Relaxed structures: Co2Al5 with Fe on 2 of 8 Co sites and Ga on 2 of 20 Al sites

The cell and atoms relaxed within their starting symmetry. The learned potential PET-MAD chose the sites of any additives.

The crystal (Al18Co6Fe2Ga2), relaxed in r2SCAN:
{"group": "Amm2", "cell": {"a": 7.58, "b": 7.583, "c": 13.232}, "sites": [["Al", "4c", 0.189, 0, 0.1946], ["Al", "4c", 0.2431, 0, 0.0004], ["Al", "4c", 0.3081, 0, 0.8045], ["Al", "4d", 0, 0.2032, 0.7343], ["Al", "4e", 0.5, 0.2024, 0.2656], ["Al", "8f", 0.1899, 0.2081, 0.4024], ["Al", "8f", 0.3108, 0.2099, 0.5978], ["Co", "2a", 0, 0, 0.3331], ["Co", "2a", 0, 0, 0.8715], ["Co", "2b", 0.5, 0, 0.1276], ["Co", "2b", 0.5, 0, 0.6666], ["Co", "4d", 0, 0.1902, 0.0641], ["Fe", "4e", 0.5, 0.1822, 0.938], ["Ga", "2a", 0, 0, 0.5318], ["Ga", "2b", 0.5, 0, 0.4656]]}
